Relaxed surfaces of Co4FeMnGaSi (P4/mmm)

Miller indices refer to the conventional cell with roughly a = 4.0 Å, c = 5.6 Å. A slab's termination, or an adsorbate's site, needn't be the most stable one. Unless it was free, the lattice is the bulk crystal's, which may come from another functional.

A (100) slab (12 Co, 3 Fe, 3 Ga, 3 Mn and 3 Si atoms, net moment 32.7 μB), relaxed in r2SCAN with the first 8 atoms held:
24
Lattice="3.9745 0 0 0 5.6344 0 0 0 24.2164" pbc="T T F"
Ga 0 0 11.115
Co 1.987 1.433 11.115
Mn 0 2.817 11.115
Co 1.987 4.202 11.115
Fe 1.987 0 13.102
Co 0 1.433 13.102
Si 1.987 2.817 13.102
Co 0 4.202 13.102
Ga 0 0 7.065
Mn 0 2.817 7.1
Co 1.987 1.379 7.223
Co 1.987 4.256 7.223
Fe 1.987 0 9.141
Co 0 1.432 9.12
Si 1.987 2.817 9.128
Co 0 4.202 9.12
Ga 0 0 15.125
Co 1.987 1.415 15.082
Mn 0 2.817 15.107
Co 1.987 4.219 15.082
Fe 1.987 0 17.034
Si 1.987 2.817 16.993
Co 0 1.459 17.161
Co 0 4.175 17.161

A (112) slab (24 Co, 6 Fe, 6 Ga, 6 Mn and 6 Si atoms, net moment 65.1 μB), relaxed in r2SCAN:
48
Lattice="5.6209 0 0 0 7.9587 0 0 0 24.2624" pbc="T T F"
Ga 0 4.035 7.042
Mn 2.81 0.035 7.103
Co 1.317 2.004 7.148
Co 4.304 2.004 7.148
Fe 2.81 3.985 7.223
Co 1.403 5.987 7.181
Co 4.218 5.987 7.181
Si 0 7.939 7.28
Ga 2.81 2.003 9.125
Co 1.397 4.009 9.148
Co 4.224 4.009 9.148
Mn 0 5.981 9.142
Si 2.81 5.985 9.138
Co 1.427 7.955 9.149
Co 4.194 7.955 9.149
Fe 0 2.01 9.156
Ga 0 0.019 11.138
Si 0 3.997 11.139
Mn 2.81 3.998 11.131
Co 1.409 5.97 11.113
Co 4.212 5.97 11.113
Fe 2.81 0.021 11.153
Co 1.408 2.025 11.157
Co 4.212 2.025 11.157
Co 1.402 0.042 13.149
Co 4.219 0.042 13.149
Mn 0 2.014 13.132
Si 2.81 2.015 13.123
Co 1.402 3.987 13.106
Co 4.219 3.987 13.106
Fe 0 5.991 13.109
Ga 2.81 5.993 13.125
Si 0 0.027 15.125
Mn 2.81 0.031 15.12
Co 1.414 2.003 15.114
Co 4.207 2.003 15.114
Ga 0 4.009 15.138
Fe 2.81 4.002 15.106
Co 1.384 6.015 15.113
Co 4.237 6.015 15.113
Fe 0 2.027 17.039
Si 2.81 6.032 16.983
Co 1.408 0.025 17.082
Co 4.213 0.025 17.082
Co 1.494 4.008 17.114
Co 4.127 4.008 17.114
Ga 2.81 1.977 17.221
Mn 0 5.977 17.16

A (113) slab (28 Co, 7 Fe, 7 Ga, 7 Mn and 7 Si atoms, net moment 79.5 μB), relaxed in r2SCAN with the first 20 atoms held:
56
Lattice="5.6209 0 0 2.8104 10.1407 0 0 0 24.8003" pbc="T T F"
Mn 2.81 7.033 10.633
Si 5.621 7.033 10.633
Co 4.216 8.97 11.004
Co 7.026 8.97 11.004
Ga 2.81 0.794 11.414
Fe 5.621 0.794 11.414
Co 1.405 2.758 11.825
Co 4.216 2.758 11.825
Si 2.81 4.696 12.195
Mn 5.621 4.696 12.195
Co 4.216 6.633 12.565
Co 7.026 6.633 12.565
Ga 2.81 8.598 12.976
Fe 5.621 8.598 12.976
Co 1.405 0.422 13.386
Co 4.216 0.422 13.386
Mn 2.81 2.359 13.756
Si 5.621 2.359 13.756
Co 1.405 4.297 14.127
Co 4.216 4.297 14.127
Co 4.183 9.474 7.218
Co 7.059 9.474 7.218
Mn 5.621 1.512 7.415
Si 2.81 1.428 7.599
Co 1.508 3.47 7.873
Co 4.113 3.47 7.873
Ga 2.81 5.517 8.195
Fe 5.621 5.436 8.313
Co 4.196 7.489 8.593
Co 7.046 7.489 8.593
Mn 5.621 9.372 9.12
Si 2.81 9.378 9.156
Co 1.383 1.158 9.447
Co 4.238 1.158 9.447
Ga 5.621 3.129 9.815
Fe 2.81 3.131 9.852
Co 4.218 5.099 10.219
Co 7.024 5.099 10.219
Fe 2.81 6.261 14.527
Ga 5.621 6.257 14.564
Co 4.239 8.233 14.933
Co 7.003 8.233 14.933
Si 2.81 0.014 15.295
Mn 5.621 0.021 15.304
Co 1.402 1.969 15.715
Co 4.219 1.969 15.715
Fe 5.621 3.966 16.082
Ga 2.81 3.889 16.17
Co 4.118 5.892 16.494
Co 7.124 5.892 16.494
Si 2.81 7.904 16.772
Mn 5.621 7.795 16.946
Co 4.219 9.801 17.237
Co 7.022 9.801 17.237
Fe 2.81 1.52 17.574
Ga 5.621 1.555 17.658

A (111) slab (40 Co, 10 Fe, 10 Ga, 10 Mn and 10 Si atoms, net moment 114.5 μB), relaxed in r2SCAN:
80
Lattice="5.6209 0 0 0 12.5929 0 0 0 26.8546" pbc="T T F"
Mn 0 2.596 7.066
Si 2.81 2.426 7.362
Co 1.373 0.657 7.794
Co 4.247 0.657 7.794
Co 1.563 7.175 7.838
Co 4.058 7.175 7.838
Ga 0 5.158 8.247
Ga 2.81 11.342 8.231
Fe 2.81 5.072 8.394
Fe 0 11.318 8.413
Co 1.525 9.348 8.902
Co 4.096 9.348 8.902
Co 1.373 3.21 8.998
Co 4.248 3.21 8.998
Si 0 1.286 9.658
Mn 2.81 1.277 9.658
Mn 0 7.567 9.678
Si 2.81 7.541 9.809
Co 1.413 11.979 10.236
Co 4.208 11.979 10.236
Co 1.403 5.687 10.267
Co 4.218 5.687 10.267
Ga 0 10.07 10.846
Fe 0 3.807 10.925
Ga 2.81 3.781 10.924
Fe 2.81 10.095 10.892
Co 1.401 1.885 11.525
Co 4.22 1.885 11.525
Co 1.394 8.186 11.554
Co 4.226 8.186 11.554
Mn 0 0.005 12.136
Si 2.81 0.012 12.147
Si 0 6.306 12.202
Mn 2.81 6.305 12.192
Co 1.405 4.446 12.823
Co 4.216 4.446 12.823
Co 1.404 10.728 12.778
Co 4.217 10.728 12.778
Ga 0 2.533 13.427
Fe 2.81 2.533 13.427
Fe 0 8.83 13.427
Ga 2.81 8.83 13.427
Co 1.405 0.62 14.031
Co 4.216 0.62 14.031
Co 1.404 6.931 14.077
Co 4.217 6.931 14.077
Mn 0 5.061 14.718
Si 2.81 5.054 14.707
Si 0 11.353 14.653
Mn 2.81 11.354 14.662
Co 1.401 3.181 15.33
Co 4.22 3.181 15.33
Co 1.394 9.473 15.301
Co 4.226 9.473 15.301
Fe 0 1.259 15.93
Ga 2.81 1.285 15.931
Ga 0 7.589 16.009
Fe 2.81 7.564 15.962
Co 1.413 5.68 16.619
Co 4.208 5.68 16.619
Co 1.403 11.972 16.588
Co 4.218 11.972 16.588
Si 2.81 10.118 17.046
Si 0 3.78 17.196
Mn 2.81 3.789 17.197
Mn 0 10.092 17.177
Co 1.373 1.856 17.857
Co 4.248 1.856 17.857
Co 1.525 8.311 17.953
Co 4.096 8.311 17.953
Fe 0 6.341 18.442
Fe 2.81 12.587 18.461
Ga 2.81 6.317 18.624
Ga 0 12.501 18.607
Co 1.563 10.484 19.017
Co 4.058 10.484 19.017
Co 1.373 4.409 19.061
Co 4.247 4.409 19.061
Si 2.81 2.64 19.493
Mn 0 2.47 19.789
